Relaxed structures from a DFT study of Pd on Pt's site in free-standing monolayer 1T-PtSe2

They can include metastable forms and reference structures, such as a clean host or a free molecule. Learned potentials proposed many of the starting structures, and made any amorphous part.

A slab (PdPt24Se50), relaxed in rev-vdW-DF2:
75
Lattice="18.5935 0 0 -9.2967 16.1024 0 0 0 19" pbc="T T F"
Se 1.86 1.074 8.174
Se 5.576 1.073 8.175
Se 9.296 1.073 8.174
Se 13.018 1.073 8.173
Se 16.734 1.075 8.174
Se 0 4.293 8.175
Se 3.718 4.292 8.174
Se 7.437 4.294 8.174
Se 11.156 4.294 8.174
Se 14.877 4.292 8.174
Se -1.859 7.514 8.173
Se 1.859 7.514 8.174
Se 5.577 7.514 8.174
Se 9.297 7.515 8.174
Se 13.016 7.515 8.174
Se -3.719 10.736 8.174
Se 0 10.735 8.173
Se 3.719 10.735 8.173
Se 7.439 10.737 8.172
Se 11.155 10.738 8.174
Se -5.578 13.956 8.174
Se -1.86 13.956 8.174
Se 1.859 13.956 8.173
Se 5.578 13.956 8.172
Se 9.297 13.956 8.173
Pd 0 0 9.501
Pt 3.717 0 9.501
Pt 7.436 0 9.5
Pt 11.158 0 9.499
Pt 14.877 0 9.499
Pt -1.858 3.219 9.501
Pt 1.859 3.219 9.501
Pt 5.578 3.22 9.5
Pt 9.297 3.22 9.5
Pt 13.016 3.22 9.499
Pt -3.718 6.44 9.499
Pt 0 6.441 9.499
Pt 3.718 6.44 9.5
Pt 7.437 6.441 9.499
Pt 11.156 6.441 9.5
Pt -5.579 9.663 9.499
Pt -1.86 9.661 9.499
Pt 1.86 9.661 9.499
Pt 5.579 9.663 9.499
Pt 9.297 9.662 9.499
Pt -7.439 12.885 9.5
Pt -3.719 12.882 9.5
Pt 0 12.882 9.499
Pt 3.719 12.882 9.498
Pt 7.439 12.884 9.498
Se 0 2.148 10.828
Se 3.719 2.147 10.827
Se 7.437 2.147 10.826
Se 11.157 2.147 10.825
Se 14.874 2.147 10.826
Se -1.858 5.366 10.826
Se 1.858 5.366 10.826
Se 5.578 5.368 10.825
Se 9.297 5.368 10.825
Se 13.016 5.367 10.825
Se -3.719 8.588 10.824
Se 0 8.588 10.825
Se 3.719 8.588 10.824
Se 7.437 8.589 10.825
Se 11.156 8.589 10.825
Se -5.579 11.81 10.825
Se -1.859 11.808 10.826
Se 1.86 11.809 10.825
Se 5.58 11.811 10.823
Se 9.296 11.809 10.825
Se -7.437 15.029 10.827
Se -3.721 15.029 10.826
Se 0.001 15.029 10.825
Se 3.721 15.029 10.825
Se 7.437 15.028 10.826

A slab (PdPt24Se50, charge -1, net moment 1 μB), relaxed in rev-vdW-DF2:
75
Lattice="18.5935 0 0 -9.2967 16.1024 0 0 0 19" pbc="T T F"
Se 16.649 1.123 8.108
Se 1.87 1.062 8.189
Se 5.574 1.076 8.179
Se 9.299 1.084 8.164
Se 13.013 1.081 8.166
Se 0 4.291 8.171
Se 3.722 4.291 8.177
Se 7.432 4.297 8.18
Se 11.151 4.297 8.171
Se 14.867 4.293 8.166
Se -1.864 7.514 8.175
Se 1.862 7.512 8.17
Se 5.579 7.514 8.177
Se 9.292 7.518 8.18
Se 13.007 7.507 8.164
Se -3.719 10.731 8.183
Se 0.001 10.735 8.172
Se 3.722 10.734 8.17
Se 7.442 10.734 8.178
Se 11.152 10.737 8.179
Se -5.577 13.955 8.191
Se -1.857 13.958 8.182
Se 1.857 13.96 8.175
Se 5.581 13.957 8.171
Se 9.311 13.952 8.19
Pd 0 0 9.499
Pt 7.445 -0.001 9.504
Pt 11.148 0.001 9.498
Pt 14.874 0.004 9.488
Pt 1.857 3.216 9.5
Pt 5.576 3.219 9.507
Pt 9.295 3.222 9.501
Pt 13.012 3.223 9.494
Pt 16.73 3.219 9.488
Pt -3.723 6.447 9.499
Pt 0 6.438 9.494
Pt 3.717 6.438 9.501
Pt 7.435 6.442 9.506
Pt 11.154 6.442 9.501
Pt -5.574 9.655 9.504
Pt -1.857 9.66 9.502
Pt 1.862 9.66 9.496
Pt 5.579 9.664 9.501
Pt 9.297 9.664 9.508
Pt -7.434 12.883 9.513
Pt -3.715 12.88 9.508
Pt 0.002 12.881 9.502
Pt 3.721 12.884 9.494
Pt 7.44 12.886 9.5
Pt -5.577 16.098 9.513
Se -0.015 2.148 10.809
Se 3.715 2.146 10.83
Se 7.439 2.143 10.827
Se 11.153 2.145 10.82
Se 14.874 2.147 10.811
Se -1.855 5.365 10.823
Se 1.854 5.368 10.824
Se 5.575 5.368 10.832
Se 9.296 5.368 10.83
Se 13.016 5.371 10.82
Se -3.71 8.596 10.839
Se 0.005 8.585 10.822
Se 3.717 8.589 10.825
Se 7.435 8.59 10.832
Se 11.161 8.588 10.828
Se -5.571 11.81 10.836
Se -1.855 11.806 10.832
Se 1.865 11.805 10.822
Se 5.575 11.812 10.824
Se 9.296 11.812 10.83
Se -3.716 15.022 10.835
Se -0.002 15.018 10.838
Se 3.723 15.026 10.823
Se 7.429 15.041 10.809
Se -7.353 14.98 10.892

A slab (PdPt24Se50, charge -2, net moment 2 μB), relaxed in rev-vdW-DF2:
75
Lattice="18.5935 0 0 -9.2967 16.1024 0 0 0 19" pbc="T T F"
Se 1.896 1.095 8.157
Se 5.574 1.08 8.17
Se 9.298 1.084 8.152
Se 13.021 1.08 8.176
Se 16.694 1.096 8.161
Se -0.001 4.294 8.179
Se 3.721 4.287 8.171
Se 7.433 4.291 8.159
Se 11.162 4.291 8.162
Se 14.873 4.286 8.175
Se -1.864 7.517 8.181
Se 1.863 7.518 8.182
Se 5.587 7.51 8.153
Se 9.298 7.521 8.161
Se 13.006 7.509 8.153
Se -3.718 10.729 8.18
Se 0.001 10.734 8.186
Se 3.718 10.73 8.183
Se 7.445 10.736 8.175
Se 11.149 10.735 8.172
Se 9.296 13.915 8.161
Se -5.577 13.954 8.174
Se -1.854 13.956 8.179
Se 1.855 13.957 8.183
Se 5.578 13.956 8.181
Pd 0 0 9.503
Pt 3.715 0 9.497
Pt 7.449 0 9.497
Pt 11.145 0 9.501
Pt 14.879 0.001 9.504
Pt -1.857 3.216 9.503
Pt 1.857 3.217 9.499
Pt 5.579 3.221 9.495
Pt 9.297 3.219 9.488
Pt 13.015 3.221 9.5
Pt 0 6.443 9.502
Pt 7.437 6.442 9.488
Pt 11.157 6.442 9.489
Pt -3.725 6.451 9.501
Pt 3.725 6.451 9.5
Pt -5.572 9.651 9.5
Pt -1.86 9.661 9.511
Pt 1.86 9.661 9.512
Pt 5.572 9.651 9.501
Pt 9.297 9.66 9.499
Pt -7.439 12.886 9.499
Pt -3.718 12.881 9.499
Pt 0 12.883 9.511
Pt 3.717 12.881 9.504
Pt 7.44 12.887 9.502
Se 3.719 2.148 10.819
Se 7.442 2.145 10.816
Se 11.15 2.146 10.819
Se 14.873 2.149 10.827
Se 0.001 2.187 10.841
Se -1.852 5.368 10.829
Se 1.851 5.366 10.826
Se 5.579 5.372 10.817
Se 9.296 5.367 10.813
Se 13.014 5.374 10.82
Se -3.709 8.594 10.847
Se -0.001 8.582 10.839
Se 3.71 8.594 10.848
Se 7.434 8.584 10.819
Se 11.16 8.585 10.819
Se -5.575 11.816 10.825
Se -1.865 11.812 10.837
Se 1.863 11.812 10.84
Se 5.575 11.815 10.829
Se 9.298 11.809 10.823
Se -7.396 15.006 10.842
Se -3.723 15.023 10.824
Se -0.001 15.018 10.846
Se 3.722 15.023 10.83
Se 7.4 15.008 10.846
